Relaxed structures: amorphous Si63Sr21Y9Ca7 oxynitride with 17% N

A learned potential made each cell by melting and quenching, and DFT then relaxed it at 0 K.

A cell of the glass, with its volume free (Ca3N10O50Si24Sr8Y4), relaxed in r2SCAN+rVV10:
99
Lattice="11.131 0 0 0 11.131 0 0 0 11.131" pbc="T T T"
O 1.651 2.069 0.241
O 6.201 10.962 0.158
Si 0.153 1.601 0.469
O 8.686 0.387 0.577
Si 10.152 7.396 0.56
Ca 2.079 5.392 0.711
O 0.633 7.386 0.761
O 0.122 11.114 0.779
Si 7.153 0.832 1.033
Si 3.116 1.941 1.011
N 7.004 2.531 0.973
O 0.046 4.594 0.99
Si 9.758 10.415 1.039
O 6.46 7.071 1.128
Si 5.408 5.836 1.317
Sr 1.88 9.383 1.365
O 10.534 2.252 1.771
O 3.084 0.536 1.871
O 3.135 3.233 1.986
O 4.036 6.468 2.102
O 9.458 7.376 2.079
Si 10.411 3.903 2.211
Si 7.297 3.557 2.323
N 8.797 4.376 2.308
N 6.097 4.775 2.455
O 7.057 0.289 2.564
O 9.686 10.131 2.617
Y 7.691 6.431 3.005
Sr 4.956 10.76 3.266
O 3.365 8.543 3.439
Si 4.373 7.216 3.542
O 0.15 3.917 3.563
Ca 4.266 3.82 3.829
O 5.865 7.681 3.756
Sr 1.564 1.534 3.893
O 7.349 2.876 3.927
O 1.075 9.562 4.02
Y 8.546 0.483 4.126
Y 10.189 8.528 4.116
O 4.415 1.636 4.467
O 3.759 6.214 4.701
Si 2.449 9.134 4.704
O 10.199 1.724 4.876
Si 0.863 4.529 4.871
O 2.297 3.759 4.97
N 0.898 6.194 4.993
O 8.615 7.159 5.031
O 3.395 10.338 5.227
O 7.063 5.223 5.342
O 9.102 9.919 5.258
Si 7.25 3.577 5.418
O 6.636 0.535 5.507
Si 2.404 6.482 5.648
Si 5.32 1.484 5.825
O 2.45 8.088 5.926
O 5.849 3.058 6.056
O 1.815 0.989 6.201
Si 10.132 2.606 6.204
O 0.079 3.858 6.174
Si 7.723 6.494 6.198
N 8.565 3.282 6.459
Si 3.061 0.085 6.615
O 6.565 7.511 6.835
O 2.587 5.717 7.096
Sr 7.664 10.115 7.136
N 4.403 0.955 7.164
Sr 2.31 2.957 7.394
O 10.579 1.802 7.531
N 8.54 5.913 7.6
O 2.65 10.074 7.746
Si 8.619 4.196 7.946
Sr 0.222 6.127 8.288
Si 5.866 7.644 8.341
O 4.432 6.948 8.445
O 4.17 4.222 8.55
O 10.057 4.129 8.644
Si 3.445 5.658 8.556
O 8.925 8.326 8.58
O 5.926 9.177 8.809
Si 10.565 0.926 8.87
O 0.35 8.936 8.924
N 9.433 10.856 8.856
O 0.977 0.369 9.043
O 7.435 3.785 8.991
Si 1.628 9.999 9.02
Si 8.49 6.805 9.112
O 6.877 6.918 9.435
Si 9.92 9.377 9.395
O 2.233 5.748 9.604
Sr 4.498 11.014 9.572
Y 5.535 3.478 10.139
O 10.472 1.904 10.22
O 2.555 9.737 10.287
N 9.464 6.451 10.41
Sr 9.116 3.903 10.834
O 4.151 1.964 10.88
Ca 7.031 8.835 10.987
O 4.789 5.205 11.114
N 9.673 9.058 11.11

A cell of the glass, with its volume free (Ca3N11O52Si26Sr9Y3), relaxed in r2SCAN+rVV10:
104
Lattice="11.4791 0 0 0 11.4791 0 0 0 11.4791" pbc="T T T"
Y 4.625 4.581 0.148
Sr 10.007 7.592 0.224
Ca 2.015 9.101 0.26
O 9.069 9.973 0.307
O 2.617 5.035 0.727
O 3.705 11.396 0.712
Si 10.696 4.091 0.775
N 6.024 8.142 0.931
O 10.64 0.518 1.046
O 7.492 1.461 0.966
O 0.042 5.54 0.997
O 11.459 9.414 1.13
O 9.149 4.251 1.214
Si 7.109 6.832 1.168
Si 10.227 10.435 1.345
O 0.069 2.905 1.489
Si 1.589 5.834 1.649
O 6.269 5.515 1.677
O 1.928 7.404 1.757
O 4.942 3.156 1.861
Sr 7.248 10.482 1.985
Y 7.228 3.372 2.16
O 8.286 7.248 2.237
Si 11.053 1.535 2.254
Si 3.644 11.132 2.338
O 2.55 9.951 2.486
O 3.24 1.196 2.871
Sr 4.267 7.995 2.859
O 9.713 10.287 2.888
O 9.678 2.058 3.046
Si 4.334 2.401 3.119
N 1.548 5.087 3.132
N 5.037 10.628 3.134
O 0.422 0.834 3.401
Sr 0.569 9.088 3.516
O 5.616 1.699 3.855
O 3.496 3.421 4.087
Ca 9.008 6.31 4.103
O 10.545 4.456 4.162
Si 2.857 4.945 4.234
N 8.041 3.536 4.311
Si 0.412 5.408 4.343
O 3.9 6.123 4.26
O 11.232 6.876 4.29
Si 9.665 3.073 4.362
Si 5.431 0.111 4.503
Sr 9.647 0.023 4.963
Sr 1.98 1.61 5.067
N 6.987 11.113 5.073
N 1.594 4.895 5.51
O 4.246 0.209 5.62
O 10.259 2.292 5.628
Si 7.317 3.796 5.776
O 5.706 3.727 5.864
O 7.808 5.352 6.04
O 10.861 9.571 6.325
O 1.364 11.307 6.417
O 9.299 7.334 6.458
Si 7.008 10.615 6.637
O 3.256 3.464 6.929
O 7.815 2.83 7.044
O 8.39 9.773 7.024
Si 1.968 4.506 7.092
Si 4.843 3.669 7.237
Si 9.684 8.769 7.177
O 5.801 9.64 7.234
Si 8.27 6.301 7.27
Si 0.302 10.63 7.404
Ca 3.378 10.6 7.454
O 7.001 7.246 7.55
O 7.131 0.323 7.777
O 5.062 5.121 7.939
O 10.632 0.133 8.006
O 0.822 3.846 7.962
O 2.539 5.802 7.973
O 4.416 7.681 7.998
Sr 10.324 2.579 8.056
Si 5.921 8.267 8.111
Si 7.033 1.911 8.189
N 5.405 2.424 8.242
O 8.872 5.407 8.428
N 1.211 9.642 8.47
Si 4.02 6.199 8.575
N 10.076 8.529 8.795
Si 0.234 8.508 9.124
N 3.772 0.336 9.397
Si 4.342 1.922 9.549
N 7.94 1.999 9.631
O 6.411 8.542 9.62
Sr 8.736 10.815 9.58
O 3.555 3.235 10.057
Sr 1.452 4.931 10.099
O 4.042 6.165 10.156
O 0.718 7.544 10.293
Y 8.455 4.585 10.387
O 10.629 3.976 10.618
O 4.097 9.384 10.679
O 5.415 1.498 10.798
Si 4.469 11.13 10.777
Si 6.957 2.017 11.035
Si 5.671 8.954 11.023
O 6.077 10.597 11.091
O 7.894 6.459 11.235
O 6.695 3.639 11.274

A cell of the glass, with its volume free (Ca2N10O51Si25Sr8Y4), relaxed in r2SCAN+rVV10:
100
Lattice="11.1537 0 0 0 11.1537 0 0 0 11.1537" pbc="T T T"
O 1.447 4.707 0.135
O 0.906 10.205 0.11
Sr 9.284 10.48 0.148
Si 0.977 6.257 0.312
O 3.802 9.263 0.3
O 7.769 1.584 0.385
Si 9.018 6.81 0.362
Sr 10.189 3.331 0.618
Si 0.994 0.574 0.682
O 8.532 5.402 1.008
O 6.953 9.737 1.109
Y 5.041 10.806 1.185
O 2.515 0.786 1.321
N 9.171 8.079 1.536
N 10.817 0.948 1.632
Sr 3.881 3.948 1.61
O 4.029 6.75 1.715
O 0.927 6.769 1.84
Y 2.461 8.386 1.849
O 6.232 3.277 1.886
O 6.594 7.253 1.87
Si 7.288 2.069 2
Si 7.588 8.573 1.979
O 8.636 2.807 2.57
O 6.697 0.75 2.714
Si 5.263 6.873 2.703
Si 2.757 0.279 2.925
O 3.693 10.105 2.856
Y 7.848 4.794 2.966
O 3.885 1.496 3.218
Si 0.002 0.934 3.296
O 5.534 5.392 3.348
Si 9.535 7.901 3.27
O 2.412 4.155 3.539
O 8.053 8.824 3.562
O 9.313 6.343 3.677
N 1.345 11.128 3.702
O 0.428 2.482 3.804
O 10.886 8.519 3.78
O 5.204 7.908 3.946
Sr 0.719 5.969 4.037
O 9.837 0.558 4.242
O 2.677 7.521 4.281
Si 1.75 3.109 4.525
Si 4.219 1.905 4.785
Ca 6.744 10.777 4.793
O 4.863 3.377 4.852
Si 5.552 4.818 4.931
Si 4.069 7.483 5.077
O 7.114 4.609 5.224
O 2.689 2.047 5.353
Sr 1.25 9.236 5.469
O 5.029 0.837 5.609
Si 9.69 0.704 5.847
O 1.192 3.948 5.84
N 4.673 6.006 5.806
O 0.314 7.043 6.122
O 4.105 8.626 6.236
O 10.242 2.189 6.275
N 8.189 0.576 6.518
O 10.7 10.708 6.492
O 10.169 4.634 6.683
Si 0.051 3.348 6.808
Si 10.734 6.163 7.154
N 6.278 10.023 7.22
Sr 8.005 3.529 7.302
Si 4.918 6.07 7.51
Si 5.146 8.885 7.528
Si 7.67 10.711 7.764
O 5.846 7.411 7.858
Sr 4.341 0.723 8.02
O 5.869 4.805 8.01
Si 10.516 10.114 8.018
O 0.747 2.698 8.163
N 9.423 6.616 8.164
O 0.496 9.048 8.297
N 8.911 9.493 8.264
O 3.621 6.196 8.408
O 0.46 5.547 8.455
O 2.058 0.304 8.626
O 4.02 3.02 8.664
O 4.162 9.306 8.724
O 10.589 0.362 8.928
Si 8.664 7.913 8.876
Si 0.842 1.258 9.009
O 7.576 0.419 9.219
Ca 2.389 4.527 9.222
Si 5.261 3.841 9.261
O 6.612 2.857 9.392
Si 10.185 5.511 9.379
O 9.533 4.065 9.455
Y 2.216 9.254 9.706
Si 6.793 1.45 10.22
N 8.012 7.59 10.335
O 4.834 4.693 10.544
Sr 5.04 7.246 10.516
O 5.333 0.899 10.566
O 0.913 1.706 10.58
N 10.53 6.374 10.788
O 2.016 7.324 10.778

A cell of the glass, with its volume free (Ca3N11O52Si26Sr9Y3), relaxed in r2SCAN+rVV10:
104
Lattice="11.2792 0 0 0 11.2792 0 0 0 11.2792" pbc="T T T"
N 0.032 7.476 0.232
O 0.694 4.717 0.317
Si 10.783 5.892 0.312
Y 6.1 8.629 0.408
O 2.986 11.12 0.396
O 0.968 1.402 0.619
O 8.058 1.387 0.646
Ca 4.406 1.705 0.739
O 3.067 3.615 0.721
O 0.501 10.114 0.734
O 6.086 10.783 0.82
Si 7.868 6.113 0.891
Sr 10.372 2.79 1.138
O 7.848 7.704 1.082
Si 1.532 0.037 1.218
Si 3.086 7.011 1.236
N 9.482 5.451 1.304
O 2.222 8.417 1.378
Si 0.505 8.57 1.388
O 4.621 7.335 1.642
Si 7.018 0.554 1.671
Sr 5.029 4.715 1.891
O 5.914 1.51 2.431
O 7.31 5.39 2.372
O 2.431 6.006 2.369
O 7.911 11.057 2.749
O 1.969 11.225 2.773
Si 8.887 5.153 2.885
O 0.104 8.726 2.919
N 9.198 3.624 3.417
O 11.13 1.832 3.492
Sr 10.139 10.751 3.451
O 0.7 4.295 3.714
Si 2.009 5.322 3.81
Sr 2.391 8.93 3.814
O 9.284 6.388 3.85
Sr 2.152 1.964 4.218
Si 10.664 3.261 4.165
Sr 5.888 10.938 4.227
N 3.327 4.359 4.283
O 1.76 6.633 4.752
O 7.248 7.885 4.854
Si 8.574 6.856 5.222
O 4.712 8.869 5.163
O 5.179 6.197 5.261
Si 4.299 4.85 5.536
Si 5.774 7.689 5.521
O 7.552 0.44 5.606
O 4.128 0.94 5.581
Sr 7.87 3.093 5.577
N 10.444 3.148 5.811
O 5.23 3.475 5.878
O 7.848 5.59 5.948
O 1.362 9.859 6.021
O 10.081 10.734 5.962
N 9.788 7.666 6.085
Si 4.456 2.172 6.559
Y 0.955 7.304 6.595
Si 8.607 11.158 6.633
Si 0.165 10.494 6.944
O 1.135 4.62 7.007
O 3.611 5.191 7.018
Ca 3.424 9.803 7.097
O 3.006 2.68 7.179
Si 10.92 3.922 7.151
O 6.074 7.848 7.184
O 8.94 1.212 7.546
Si 9.492 8.515 7.468
N 8.213 9.693 7.514
O 9.932 5.153 7.662
O 5.467 1.717 7.754
Si 2.538 4.192 7.784
N 0.335 0.525 7.918
O 2.677 7.886 7.86
O 10.969 9.176 7.872
O 5.646 10.381 7.95
Ca 7.554 5.85 8.115
Si 6.713 9.103 8.117
Si 10.318 1.421 8.414
O 10.908 2.953 8.488
O 5.984 4.487 8.745
O 0.502 6.721 8.689
O 9.201 7.434 8.7
Si 5.733 0.528 8.783
Si 10.298 6.206 8.855
Sr 4.515 6.467 9.085
O 2.393 10.346 9.21
N 2.453 4.125 9.402
O 7.121 0.636 9.548
O 6.655 8.449 9.547
Sr 1.839 1.647 9.59
O 4.49 0.449 9.837
O 7.96 3.178 9.923
Y 1.691 8.138 9.864
O 9.716 1.242 9.962
Si 6.562 4.107 10.226
O 9.99 5.459 10.2
Si 8.159 1.627 10.318
Si 3.555 10.419 10.317
O 4.11 8.94 10.48
N 6.895 5.62 10.905
Si 2.302 4.664 11.008
N 2.874 6.307 11.001
O 5.691 3.155 11.169

A cell of the glass, with its volume free (Ca3N10O50Si24Sr8Y4), relaxed in r2SCAN+rVV10:
99
Lattice="11.155 0 0 0 11.155 0 0 0 11.155" pbc="T T T"
O 6.463 7.315 0.428
O 10.175 2.812 0.746
Y 10.704 0.752 0.784
O 5.177 2.523 0.797
Si 3.703 3.184 0.777
Si 8.87 3.704 0.785
O 9.445 5.226 0.862
Si 6.37 8.841 0.904
Si 2.775 0.422 1.06
O 1.374 10.8 1.075
Sr 0.731 8.48 1.44
O 7.925 9.271 1.421
O 0.795 5.828 1.59
N 2.653 2.035 1.678
O 3.844 4.538 1.71
O 8.211 0.669 1.895
O 3.838 10.693 1.866
O 3.068 8.004 2.013
O 7.99 3.286 2.092
Si 10.43 5.848 2.118
O 9.834 7.34 2.216
O 5.522 8.927 2.289
Si 8.641 10.285 2.446
O 10.249 10.355 2.438
Si 3.961 9.22 2.572
Ca 5.769 3.689 2.657
Si 8.164 1.913 3.002
Si 2.682 2.183 3.398
Sr 2.695 5.786 3.373
O 10.12 5.021 3.458
O 6.79 1.947 3.819
O 9.592 1.903 3.759
O 4.337 2.155 3.892
O 2.096 0.663 4.035
O 6.281 5.282 4.026
O 8.267 10.223 4.034
O 3.469 9.482 4.135
N 1.858 3.381 4.238
O 5.809 10.851 4.296
Sr 8.385 6.661 4.515
Si 5.478 1.225 4.796
O 6.663 8.23 4.771
Y 10.512 0.098 4.934
Y 10.757 3.511 4.881
Si 6.872 9.76 4.878
Si 2.962 10.749 4.989
O 10.645 9.136 5.344
Si 5.543 5.435 5.436
O 4.121 6.179 5.414
O 4.005 0.608 5.729
O 0.338 1.78 6.179
Y 2.419 2.383 6.24
O 5.149 3.946 6.151
O 1.942 10.301 6.182
O 8.993 0.779 6.307
N 6.305 1.601 6.306
O 9.926 4.817 6.407
O 6.787 5.976 6.42
O 7.072 10.173 6.482
Si 10.656 8.558 6.819
Si 7.52 0.558 6.941
O 9.613 7.305 6.908
Si 5.898 2.958 7.225
N 1.045 8.067 7.498
Si 9.767 5.828 7.641
Ca 3.41 6.408 7.562
Si 2.112 9.455 7.621
O 2.742 4.063 7.707
O 3.601 8.959 7.845
O 10.135 9.7 7.911
N 7.037 3.847 8.057
Si 6.746 5.624 8.052
Ca 10.113 1.235 8.273
O 2.576 1.67 8.422
O 4.854 2.554 8.447
Sr 5.87 8.882 8.427
O 7.622 0.716 8.533
O 11.093 5.88 8.631
N 8.43 5.734 8.744
N 5.461 6.393 8.737
Si 3.373 3.13 8.879
N 1.342 10.426 8.872
O 9.777 3.308 8.955
Si 8.346 3.986 9.101
Si 0.839 7.221 9.064
Si 10.936 9.725 9.392
Si 1.941 0.704 9.571
O 2.219 6.64 9.615
N 11.083 8.208 10.103
O 0.739 1.57 10.196
O 10.045 10.752 10.258
Sr 6.115 1.048 10.417
N 3.136 3.649 10.42
Sr 0.642 4.163 10.46
O 3.217 0.514 10.62
O 7.854 3.651 10.669
O 5.997 9.797 10.813
Sr 4.266 6.262 10.975
Sr 8.766 7.309 10.952

A cell of the glass, with its volume free (Ca3N11O51Si26Sr8Y3), relaxed in r2SCAN+rVV10:
102
Lattice="11.183 0 0 0 11.183 0 0 0 11.183" pbc="T T T"
O 1.284 3.19 0.056
N 5.299 6.45 0.203
Si 2.763 3.926 0.287
N 10.822 0.959 0.494
N 8.993 6.175 0.586
Si 5.834 7.996 0.612
Sr 5.754 3.813 0.841
Si 9.439 4.548 0.83
Si 1.093 0.152 1.111
O 7.295 8.087 1.374
O 0.871 9.754 1.471
O 4.777 8.767 1.556
O 7.566 0.262 1.744
O 8.332 3.673 1.764
O 3.218 4.438 1.754
O 10.719 4.549 1.803
Si 8.622 7.325 1.876
O 9.751 8.537 1.869
Ca 5.402 10.863 2.148
N 1.661 1.221 2.284
Y 11.047 2.451 2.258
Sr 3.279 7.072 2.265
O 4.531 1.966 2.414
Si 0.079 8.749 2.501
O 0.863 7.378 2.664
Si 3.136 1.415 3.014
Si 8.225 0.599 3.145
O 9.92 0.718 3.181
O 6.343 4.426 3.193
O 8.505 6.691 3.332
Si 7.759 3.677 3.35
O 3.47 11.049 3.417
O 7.712 2.062 3.735
O 11 9.518 3.924
Ca 4.331 4.167 4.056
Sr 10.728 5.745 4.098
O 2.844 2.411 4.328
N 8.36 10.574 4.346
O 0.097 2.933 4.426
O 3.492 8.8 4.418
O 8.609 4.333 4.544
Si 10.079 10.744 4.456
O 4.605 6.502 4.553
Si 3.989 10.333 4.796
N 5.645 10.573 4.765
Si 1.532 2.992 5.141
O 1.838 4.639 5.068
Y 7.03 6.2 5.077
Si 3.701 7.549 5.408
Si 7.1 10.108 5.42
O 2.168 7.019 5.695
O 10.602 0.173 5.817
O 7.349 8.55 5.83
Sr 9.35 2.33 6.029
O 5.789 4.49 6
O 3.238 10.909 6.078
Si 2.015 5.585 6.431
O 10.157 6.467 6.497
O 1.632 2.465 6.624
O 7.394 0.017 6.741
O 4.292 7.996 6.851
O 3.45 5.129 6.999
Sr 5.02 0.983 7.073
O 7.618 6.136 7.164
Si 4.957 4.588 7.376
Sr 1.281 0.059 7.482
Ca 8.809 8.188 7.478
N 1.039 5.293 7.733
Si 10.555 5.473 7.698
O 9.781 4.023 7.827
O 4.592 3.153 7.964
Si 3.609 8.631 8.199
O 2.057 8.982 8.176
Si 8.02 0.288 8.277
N 8.555 1.845 8.496
Y 2.381 3.361 8.498
Si 7.107 5.802 8.641
O 4.625 9.865 8.582
O 8.948 10.221 8.643
N 5.426 5.653 8.665
O 3.288 1.168 8.784
O 0.536 2.048 9.02
Si 8.909 3.341 9.099
O 6.628 0.169 9.223
O 10.193 6.072 9.212
O 7.629 4.381 9.279
O 3.697 7.549 9.44
O 7.804 7.062 9.484
Sr 1.209 7.25 9.682
Si 5.537 10.339 9.83
Si 4.386 6.124 9.994
N 3.032 5.085 10.251
Si 9.257 6.939 10.256
O 10.082 8.289 10.322
Si 3.432 1.055 10.371
Si 0.684 1.713 10.558
O 9.575 3.637 10.631
O 6.215 9.112 10.589
N 1.94 0.462 10.843
O 4.673 0.082 10.887
O 3.737 2.598 10.956
Sr 9.035 10.331 11.156
